Relaxed surfaces of Si4TaHf3As4 (P4mm)

Miller indices refer to the conventional cell with roughly a = 5.0 Å, c = 8.2 Å. A slab's termination, or an adsorbate's site, needn't be the most stable one. Unless it was free, the lattice is the bulk crystal's, which may come from another functional.

A (001) slab (4 As, 3 Hf, 4 Si and 1 Ta atoms), relaxed in r2SCAN with the first 4 atoms held:
12
Lattice="5.0391 0 0 0 5.0391 0 0 0 21.3347" pbc="T T F"
As 0 0 6.414
As 2.52 2.52 6.414
Hf 2.52 0 7.338
Hf 0 2.52 7.338
Si 1.253 1.253 9.491
Si 3.786 1.253 9.491
Si 1.253 3.786 9.491
Si 3.786 3.786 9.491
Ta 0 0 11.477
Hf 2.52 2.52 11.65
As 2.52 0 12.526
As 0 2.52 12.526

A (001) slab with H added as an adsorbate (4 As, 1 H, 3 Hf, 4 Si and 1 Ta atoms), relaxed in r2SCAN with the first 8 atoms held:
13
Lattice="5.0391 0 0 0 5.0391 0 0 0 21.3347" pbc="T T F"
As 2.52 0 6.308
As 0 2.52 6.308
Hf 2.52 2.52 7.185
Ta 0 0 7.357
Si 1.253 1.253 9.344
Si 3.786 1.253 9.344
Si 1.253 3.786 9.344
Si 3.786 3.786 9.344
Hf 2.52 0 11.504
Hf 0 2.52 11.504
As 0 0 12.5
As 2.52 2.52 12.505
H 0 0 14.007

A (001) slab with H added as an adsorbate (4 As, 1 H, 3 Hf, 4 Si and 1 Ta atoms), relaxed in r2SCAN with the first 4 atoms held:
13
Lattice="5.0391 0 0 0 5.0391 0 0 0 21.3347" pbc="T T F"
As 0 0 6.414
As 2.52 2.52 6.414
Hf 2.52 0 7.338
Hf 0 2.52 7.338
Si 1.25 1.258 9.504
Si 3.789 1.258 9.504
Si 1.25 3.781 9.504
Si 3.789 3.781 9.504
Ta 0 0 11.535
Hf 2.52 2.52 11.637
As 2.52 0 12.586
As 0 2.52 12.576
H 0 2.52 14.085

A (001) slab with OH added as an adsorbate (4 As, 1 H, 3 Hf, 1 O, 4 Si and 1 Ta atoms), relaxed in r2SCAN with the first 8 atoms held:
14
Lattice="5.0391 0 0 0 5.0391 0 0 0 21.3347" pbc="T T F"
As 2.52 0 6.308
As 0 2.52 6.308
Hf 2.52 2.52 7.185
Ta 0 0 7.357
Si 1.253 1.253 9.344
Si 3.786 1.253 9.344
Si 1.253 3.786 9.344
Si 3.786 3.786 9.344
Hf 5.037 2.52 11.501
Hf 2.52 5.037 11.501
As 0 0 12.44
As 2.518 2.518 12.54
O 0.061 0.061 14.252
H 4.466 4.466 14.61

A (001) slab with OH added as an adsorbate (4 As, 1 H, 3 Hf, 1 O, 4 Si and 1 Ta atoms), relaxed in r2SCAN with the first 4 atoms held:
14
Lattice="5.0391 0 0 0 5.0391 0 0 0 21.3347" pbc="T T F"
As 0 0 6.414
As 2.52 2.52 6.414
Hf 2.52 0 7.338
Hf 0 2.52 7.338
Si 1.249 1.261 9.502
Si 3.79 1.26 9.5
Si 1.249 3.779 9.5
Si 3.79 3.779 9.501
Ta 5.038 5.037 11.534
Hf 2.522 2.521 11.625
As 0.003 2.517 12.521
As 2.516 0.002 12.598
O 4.949 2.547 14.335
H 0.725 2.176 14.695
